Relaxed surfaces of Rh2AgSn (Fm-3m)

Miller indices refer to the conventional cell with roughly a = 6.3 Å. A slab's termination, or an adsorbate's site, needn't be the most stable one. Unless it was free, the lattice is the bulk crystal's, which may come from another functional.

A (110) slab (4 Ag, 8 Rh and 4 Sn atoms), relaxed in r2SCAN:
16
Lattice="4.477 0 0 0 6.3315 0 0 0 21.1156" pbc="T T F"
Ag 0 0 6.965
Sn 0 3.166 7.177
Rh 2.239 1.59 7.348
Rh 2.239 4.741 7.348
Rh 0 1.56 9.37
Rh 0 4.772 9.37
Sn 2.239 0 9.5
Ag 2.239 3.166 9.51
Ag 0 0 11.606
Sn 0 3.166 11.616
Rh 2.239 1.606 11.746
Rh 2.239 4.726 11.746
Rh 0 1.575 13.767
Rh 0 4.756 13.767
Sn 2.239 0 13.939
Ag 2.239 3.166 14.15

A (110) slab with H2O added as an adsorbate (8 Ag, 2 H, 1 O, 16 Rh and 8 Sn atoms), relaxed in r2SCAN with the first 16 atoms held:
35
Lattice="4.477 6.3315 0 -4.477 6.3315 0 0 0 21.1156" pbc="T T F"
Ag 0 0 5.715
Ag 0 6.331 5.715
Sn 0 3.166 5.927
Sn 0 9.497 5.927
Rh -2.239 4.741 6.098
Rh 2.239 4.741 6.098
Rh -2.239 7.922 6.098
Rh 2.239 7.922 6.098
Rh 0 1.56 8.12
Rh 0 4.772 8.12
Rh 0 7.891 8.12
Rh 0 11.103 8.12
Sn -2.239 6.331 8.25
Sn 2.239 6.331 8.25
Ag -2.239 3.166 8.26
Ag 2.239 3.166 8.26
Ag 0 6.33 10.35
Ag 0.001 0.027 10.382
Sn 0 3.153 10.394
Sn 0.001 9.491 10.361
Rh -2.244 4.728 10.48
Rh 2.245 4.726 10.481
Rh -2.245 7.936 10.491
Rh 2.247 7.935 10.487
Rh -0.002 4.759 12.52
Rh 0.005 7.896 12.512
Rh 0.004 11.08 12.507
Rh 0.004 1.557 12.634
Sn -2.225 6.323 12.678
Sn 2.227 6.318 12.669
Ag -2.221 9.504 12.874
Ag 2.225 9.505 12.87
H -0.019 2.931 14.879
O 0.025 1.966 14.968
H -0.849 1.707 15.283

A (110) slab with H2O added as an adsorbate (8 Ag, 2 H, 1 O, 16 Rh and 8 Sn atoms), relaxed in r2SCAN with the first 16 atoms held:
35
Lattice="4.477 6.3315 0 -4.477 6.3315 0 0 0 21.1156" pbc="T T F"
Ag 0 0 5.715
Ag 0 6.331 5.715
Sn 0 3.166 5.927
Sn 0 9.497 5.927
Rh -2.239 4.741 6.098
Rh 2.239 4.741 6.098
Rh -2.239 7.922 6.098
Rh 2.239 7.922 6.098
Rh 0 1.56 8.12
Rh 0 4.772 8.12
Rh 0 7.891 8.12
Rh 0 11.103 8.12
Sn -2.239 6.331 8.25
Sn 2.239 6.331 8.25
Ag -2.239 3.166 8.26
Ag 2.239 3.166 8.26
Sn 0 3.166 10.366
Ag -0.001 6.337 10.351
Sn -0.001 9.497 10.365
Ag -0.001 12.657 10.351
Rh -2.238 4.725 10.49
Rh 2.236 4.715 10.511
Rh -2.241 7.948 10.511
Rh 2.239 7.938 10.49
Rh -0.024 1.558 12.509
Rh -0.024 4.773 12.509
Rh 0.001 7.912 12.514
Rh 0.001 11.082 12.514
Sn -2.248 6.33 12.687
Sn 2.229 6.333 12.687
Ag -2.237 3.166 12.91
Ag 2.22 3.166 12.947
H 0.708 2.407 15.206
H 0.708 3.925 15.206
O 1.291 3.166 15.34

A (110) slab with NH3 added as an adsorbate (8 Ag, 3 H, 1 N, 16 Rh and 8 Sn atoms), relaxed in r2SCAN with the first 16 atoms held:
36
Lattice="4.477 6.3315 0 -4.477 6.3315 0 0 0 21.1156" pbc="T T F"
Ag 0 0 5.715
Ag 0 6.331 5.715
Sn 0 3.166 5.927
Sn 0 9.497 5.927
Rh -2.239 4.741 6.098
Rh 2.239 4.741 6.098
Rh -2.239 7.922 6.098
Rh 2.239 7.922 6.098
Rh 0 1.56 8.12
Rh 0 4.772 8.12
Rh 0 7.891 8.12
Rh 0 11.103 8.12
Sn -2.239 6.331 8.25
Sn 2.239 6.331 8.25
Ag -2.239 3.166 8.26
Ag 2.239 3.166 8.26
Ag 0.001 0.001 10.349
Sn 0.001 3.179 10.403
Ag 0.001 6.298 10.394
Sn 0.001 9.504 10.358
Rh -2.224 4.726 10.488
Rh 2.227 4.725 10.488
Rh -2.229 7.937 10.476
Rh 2.23 7.937 10.476
Rh -0.001 1.568 12.524
Rh -0.001 7.922 12.51
Rh -0.002 11.095 12.51
Rh 0 4.805 12.705
Sn -2.261 6.347 12.665
Sn 2.26 6.35 12.665
Ag -2.23 9.491 12.874
Ag 2.228 9.493 12.874
N 0.017 4.524 14.877
H -0.124 3.539 15.069
H 0.902 4.805 15.282
H -0.722 5.051 15.326

A (110) slab with NH3 added as an adsorbate (8 Ag, 3 H, 1 N, 16 Rh and 8 Sn atoms), relaxed in r2SCAN with the first 16 atoms held:
36
Lattice="4.477 6.3315 0 -4.477 6.3315 0 0 0 21.1156" pbc="T T F"
Ag 0 0 5.715
Ag 0 6.331 5.715
Sn 0 3.166 5.927
Sn 0 9.497 5.927
Rh -2.239 4.741 6.098
Rh 2.239 4.741 6.098
Rh -2.239 7.922 6.098
Rh 2.239 7.922 6.098
Rh 0 1.56 8.12
Rh 0 4.772 8.12
Rh 0 7.891 8.12
Rh 0 11.103 8.12
Sn -2.239 6.331 8.25
Sn 2.239 6.331 8.25
Ag -2.239 3.166 8.26
Ag 2.239 3.166 8.26
Ag 0 0 10.351
Sn 0 3.165 10.368
Ag 0 6.332 10.351
Sn 0 9.497 10.368
Rh -2.239 4.708 10.52
Rh 2.239 4.723 10.483
Rh -2.239 7.939 10.484
Rh 2.239 7.957 10.521
Rh 0.02 1.568 12.515
Rh 0.019 4.763 12.513
Rh -0.02 7.899 12.515
Rh -0.019 11.094 12.513
Sn -2.239 6.339 12.678
Sn 2.239 6.324 12.678
Ag 2.239 3.166 12.915
Ag 2.239 9.493 12.949
N -2.239 3.234 15.313
H -1.416 3.731 15.634
H 1.416 10.062 15.634
H 2.239 8.641 15.726
